Relaxed structures: Cc Cu2GeSe3(010) on Fd-3m Si(110)

1 cell of Cu2GeSe3(010) on 2 of Si(110), with [001] along [1-1-2]; the film is strained by −1.5% and −2.4% in the plane and +1.5% along its normal. The learned potential PET-MAD placed the film on the substrate, for up to three pairs of terminations. DFT then relaxed up to 6 Å on each side of the interface, with the rest of the substrate held and the rest of the film rigid, and the same atoms of each slab alone.

The interface (16 Cu, 8 Ge, 4 H, 24 Se and 48 Si atoms), relaxed in r2SCAN+rVV10:
100
Lattice="3.8403 5.431 0 -3.8403 5.431 0 0 0 60.48" pbc="T T F"
H 0.008 2.223 7.009
H -1.909 4.58 7.009
H 1.932 4.58 7.009
H 0.008 7.654 7.009
Si 0.008 1.355 8.225
Si -1.913 5.451 8.224
Si 1.927 5.451 8.224
Si 0.008 6.786 8.225
Si 0.006 2.723 10.125
Si -1.913 4.077 10.123
Si 1.927 4.077 10.123
Si 0.006 8.154 10.125
Si 0.004 1.359 12.037
Si -1.918 5.435 12.039
Si 1.922 5.435 12.039
Si 0.004 6.79 12.037
Si 0 2.716 13.952
Si -1.92 4.073 13.952
Si 1.92 4.073 13.952
Si 0 8.146 13.952
Si 0 1.358 15.872
Si -1.92 5.431 15.872
Si 1.92 5.431 15.872
Si 0 6.789 15.872
Si 0 2.716 17.792
Si -1.92 4.073 17.792
Si 1.92 4.073 17.792
Si 0 8.146 17.792
Si 0 1.358 19.712
Si -1.92 5.431 19.712
Si 1.92 5.431 19.712
Si 0 6.789 19.712
Si 0 2.716 21.633
Si -1.92 4.073 21.633
Si 1.92 4.073 21.633
Si 0 8.146 21.633
Si 0 1.358 23.553
Si -1.92 5.431 23.553
Si 1.92 5.431 23.553
Si 0 6.789 23.553
Si -0.003 2.72 25.468
Si -1.928 4.073 25.48
Si 1.922 4.072 25.476
Si -0.003 8.142 25.466
Si -0.004 1.334 27.37
Si -1.9 5.44 27.405
Si 1.892 5.441 27.394
Si -0.004 6.822 27.398
Si 1.993 3.986 29.241
Si -0.004 2.73 29.264
Si -2.005 3.984 29.257
Si -0.008 8.004 29.415
Ge -0.012 1.256 31.174
Cu -0.01 6.648 31.189
Se -1.92 5.184 31.306
Se 1.899 5.187 31.279
Se 0.001 2.411 33.22
Cu 1.913 3.795 33.21
Se -0.023 7.832 33.245
Cu -1.938 3.769 33.257
Cu -0.08 1.098 35.197
Se 1.928 5.033 35.228
Se -1.959 5.156 35.211
Ge 0.102 6.505 35.188
Se -0.011 2.313 37.235
Se -0.044 7.869 37.229
Ge -1.833 3.784 37.265
Cu 1.822 3.809 37.251
Se -1.923 5.122 39.207
Se 1.919 5.121 39.225
Cu -0.003 6.494 39.175
Cu -0.002 1.065 39.257
Se -0.047 2.442 41.202
Cu -2.019 3.811 41.182
Ge 2.008 3.783 41.166
Se -0.011 7.744 41.197
Ge 0.087 1.068 43.248
Se -1.931 5.029 43.218
Se 1.876 5.154 43.211
Cu -0.098 6.524 43.233
Se -0.003 2.406 45.189
Cu -1.922 3.78 45.239
Cu 1.917 3.779 45.158
Se -0.001 7.836 45.207
Ge 0.088 6.498 47.148
Cu -0.099 1.095 47.165
Se 1.909 5.028 47.18
Se -1.967 5.157 47.185
Se -0.031 2.311 49.206
Ge -1.839 3.81 49.231
Cu 1.82 3.793 49.196
Se -0.034 7.854 49.201
Se -1.947 5.16 51.146
Se 1.948 5.113 51.184
Cu 0.027 6.546 51.249
Cu -0.026 1.226 51.347
Cu -1.936 3.25 52.497
Ge 1.876 3.303 52.656
Se -0.038 7.691 53.37
Se -0.025 2.314 53.489

The strained slab of Cc Cu2GeSe3(010) alone (16 Cu, 8 Ge and 24 Se atoms), relaxed in r2SCAN+rVV10:
48
Lattice="3.8403 5.431 0 -3.8403 5.431 0 0 0 35.84" pbc="T T F"
Se 1.859 5.032 6.633
Se -1.973 4.947 6.773
Ge -0.065 0.547 7.518
Cu -0.044 5.953 7.607
Cu 1.934 3.942 8.752
Se 0.044 2.402 8.941
Cu -1.897 3.795 8.878
Se -0.027 7.855 8.979
Cu -0.097 1.078 10.921
Se 1.892 5.014 10.912
Se -1.96 5.131 10.915
Ge 0.081 6.513 10.903
Se -0.016 2.311 12.948
Se -0.049 7.866 12.942
Ge -1.838 3.781 12.978
Cu 1.817 3.806 12.964
Se -1.928 5.119 14.92
Se 1.915 5.118 14.937
Cu -0.008 6.491 14.888
Cu -0.007 1.062 14.97
Se -0.051 2.439 16.915
Cu -2.024 3.808 16.895
Ge 2.003 3.78 16.879
Se -0.016 7.741 16.91
Se -1.936 5.026 18.931
Se 1.871 5.151 18.924
Cu -0.103 6.521 18.946
Ge 0.082 1.065 18.96
Se -0.008 2.403 20.902
Cu 1.912 3.776 20.871
Se -0.005 7.833 20.92
Cu -1.927 3.777 20.952
Cu -0.104 1.093 22.878
Se 1.905 5.025 22.893
Se -1.972 5.154 22.898
Ge 0.083 6.495 22.861
Se -0.035 2.308 24.919
Ge -1.844 3.807 24.944
Cu 1.815 3.79 24.909
Se -0.039 7.851 24.914
Se 1.943 5.11 26.896
Se -1.952 5.157 26.859
Cu 0.022 6.543 26.961
Cu -0.031 1.223 27.06
Cu -1.941 3.247 28.21
Ge 1.871 3.3 28.369
Se -0.043 7.688 29.083
Se -0.03 2.311 29.202
